Relaxed point defects in GeO2 (Cm)

Each is one defect in a periodic cell, named by the atoms that it adds and removes. Nearby atoms may have rearranged, and its site needn't be the most stable one. Unless it was free, the lattice is the bulk crystal's, which may come from another functional.

One interstitial Ag atom (AgGe75O150), relaxed in r2SCAN with the lattice free:
226
Lattice="0.1338 2.8732 -6.2433 -0.1341 5.7462 6.2432 40.4539 1.4354 0.0536" pbc="T T T"
O 1.823 2.872 -6.042
O 5.919 2.875 -5.062
O 12.278 2.874 -4.962
Ge 2.516 2.876 -4.467
O 37.283 5.747 -4.404
O 3.47 4.307 -4.088
Ge 6.128 4.31 -3.886
Ge 9.192 2.874 -3.82
O 7.941 4.31 -3.84
O 10.36 4.311 -3.799
Ge 12.284 4.31 -3.753
Ge 15.384 2.874 -3.686
O 14.171 4.31 -3.712
O 16.586 4.31 -3.661
Ge 15.384 5.747 -3.686
Ge 21.612 2.874 -3.552
Ge 18.498 4.31 -3.619
O 20.402 4.31 -3.578
Ge 21.611 5.747 -3.552
O 22.822 4.311 -3.526
Ge 24.727 4.311 -3.485
Ge 27.845 2.874 -3.417
O 26.641 4.311 -3.442
O 29.061 4.311 -3.392
Ge 27.845 5.747 -3.417
Ge 34.074 2.874 -3.279
Ge 30.957 4.311 -3.348
O 32.88 4.311 -3.299
O 35.298 4.311 -3.263
Ge 34.075 5.748 -3.279
O 1.168 2.867 -3.219
Ge 37.173 4.311 -3.194
O 39.125 4.311 -3.065
Ge 40.284 5.75 -3.079
O 5.841 2.869 -2.73
O 5.828 5.747 -2.732
O 12.224 2.874 -2.545
O 12.224 5.747 -2.545
O 18.465 2.874 -2.408
O 18.465 5.747 -2.409
O 24.707 2.874 -2.274
O 24.707 5.747 -2.274
O 30.948 2.874 -2.137
O 30.948 5.747 -2.138
O 37.17 2.875 -1.989
O 37.171 5.747 -1.989
O 9.083 2.873 -1.924
O 9.085 5.747 -1.925
O 15.324 2.874 -1.777
O 15.324 5.747 -1.777
O 21.57 2.874 -1.642
O 21.57 5.747 -1.642
Ag 2.679 1.465 -1.459
O 27.816 2.874 -1.506
O 27.816 5.747 -1.506
O 34.075 2.874 -1.367
O 34.074 5.747 -1.367
O 40.424 2.877 -1.205
O 40.4 5.737 -1.199
O 40.395 8.627 -1.205
O 4.735 1.436 -0.769
O 7.133 1.437 -0.751
Ge 5.834 2.897 -0.771
O 4.681 4.29 -0.786
O 7.128 4.318 -0.755
Ge 5.747 5.746 -0.781
O 4.681 7.202 -0.784
O 7.128 7.175 -0.752
Ge 9.015 1.437 -0.702
O 10.95 1.437 -0.657
Ge 9.009 4.312 -0.703
O 10.949 4.31 -0.657
Ge 9.009 7.182 -0.702
O 10.949 7.184 -0.657
O 13.38 1.437 -0.607
Ge 15.296 1.437 -0.565
Ge 12.165 2.874 -0.632
O 13.38 4.311 -0.607
Ge 15.295 4.31 -0.565
Ge 12.163 5.747 -0.632
O 13.38 7.183 -0.607
Ge 15.295 7.183 -0.565
O 17.208 1.437 -0.524
O 19.631 1.437 -0.472
Ge 18.42 2.874 -0.498
O 17.208 4.31 -0.524
O 19.631 4.31 -0.472
Ge 18.42 5.747 -0.498
O 17.208 7.183 -0.524
O 19.631 7.184 -0.472
Ge 18.42 8.62 -0.498
Ge 21.54 1.437 -0.43
O 23.453 1.437 -0.389
Ge 24.661 2.874 -0.363
Ge 21.54 4.31 -0.43
O 23.453 4.31 -0.389
Ge 24.661 5.747 -0.363
Ge 21.54 7.184 -0.43
O 23.453 7.184 -0.389
Ge 24.661 8.62 -0.363
O 25.875 1.437 -0.337
Ge 27.779 1.437 -0.295
O 29.698 1.437 -0.251
O 25.875 4.311 -0.337
Ge 27.778 4.311 -0.295
O 29.698 4.311 -0.251
O 25.875 7.184 -0.338
Ge 27.778 7.184 -0.295
O 29.698 7.184 -0.251
O 32.122 1.438 -0.204
Ge 34.022 1.437 -0.154
Ge 30.902 2.874 -0.227
O 32.122 4.311 -0.204
Ge 34.022 4.311 -0.154
Ge 30.902 5.747 -0.227
O 32.122 7.184 -0.204
Ge 34.023 7.184 -0.154
Ge 30.902 8.62 -0.227
O 35.952 1.436 -0.087
O 38.382 1.441 -0.091
Ge 37.152 2.875 -0.078
O 35.953 4.313 -0.088
O 38.386 4.308 -0.086
Ge 37.162 5.75 -0.078
O 35.953 7.183 -0.087
O 38.39 7.184 -0.089
Ge 37.16 8.617 -0.08
Ge 40.32 7.182 0.019
Ge 40.291 4.316 0.05
O 1.692 2.876 0.244
O 1.695 5.752 0.179
O 9.02 2.874 0.523
O 9.024 5.746 0.523
O 9.021 8.62 0.523
O 15.271 2.874 0.647
O 15.271 5.747 0.647
O 15.271 8.62 0.647
O 21.517 2.874 0.781
O 21.517 5.747 0.781
O 21.517 8.62 0.781
O 27.762 2.874 0.916
O 27.762 5.747 0.916
O 27.762 8.62 0.916
O 34.004 2.874 1.056
O 34.003 5.747 1.056
O 34.003 8.62 1.056
O 5.788 2.872 1.181
O 5.767 5.746 1.182
O 12.144 2.874 1.281
O 40.144 2.869 1.264
O 12.144 5.747 1.281
O 40.149 5.752 1.265
O 40.145 8.622 1.253
O 18.383 2.874 1.413
O 18.383 5.747 1.413
O 18.383 8.62 1.413
O 24.626 2.874 1.548
O 24.626 5.747 1.548
O 24.626 8.62 1.548
O 30.873 2.874 1.684
Ge 2.381 5.738 1.74
O 30.873 5.747 1.684
O 30.873 8.62 1.684
Ge 2.382 2.881 1.829
O 37.151 5.747 1.839
O 37.153 8.621 1.839
O 3.334 4.319 2.174
O 3.325 7.179 2.164
Ge 9.053 2.874 2.423
Ge 5.988 4.311 2.355
O 7.803 4.311 2.401
O 10.225 4.309 2.446
Ge 9.056 5.745 2.422
Ge 6.001 7.182 2.35
O 7.81 7.183 2.398
O 10.227 7.183 2.447
Ge 12.15 4.31 2.49
O 14.037 4.31 2.532
Ge 12.15 7.183 2.49
O 14.036 7.183 2.531
O 16.452 4.31 2.583
Ge 18.364 4.31 2.624
Ge 15.25 5.747 2.557
O 16.452 7.183 2.583
Ge 18.364 7.183 2.624
O 20.268 4.31 2.665
O 22.688 4.31 2.717
Ge 21.478 5.747 2.691
O 20.268 7.184 2.665
O 22.688 7.184 2.717
Ge 24.593 4.31 2.759
O 26.507 4.311 2.801
Ge 27.711 5.747 2.826
Ge 24.593 7.184 2.759
O 26.507 7.184 2.801
O 28.927 4.311 2.851
Ge 30.823 4.311 2.895
O 32.746 4.311 2.944
O 28.927 7.184 2.851
Ge 30.823 7.184 2.895
O 32.746 7.183 2.945
O 1.02 2.874 3.04
O 35.166 4.311 2.98
Ge 37.045 4.311 3.05
Ge 33.942 5.747 2.965
O 1.035 5.757 3.013
O 35.164 7.184 2.979
Ge 37.04 7.184 3.049
Ge 40.132 8.618 3.133
O 38.992 4.312 3.18
Ge 40.156 5.747 3.159
O 38.989 7.182 3.18
O 5.712 5.751 3.516
O 12.09 5.746 3.698
O 18.331 5.747 3.835
O 24.573 5.747 3.97
O 30.814 5.747 4.106
O 8.948 5.746 4.319
O 37.035 5.748 4.254
O 15.19 5.747 4.467
O 21.436 5.747 4.602
O 27.682 5.747 4.737
O 33.941 5.747 4.876
Ge 5.7 5.723 5.47
Ge 12.031 5.746 5.611
Ge 40.148 7.18 6.275
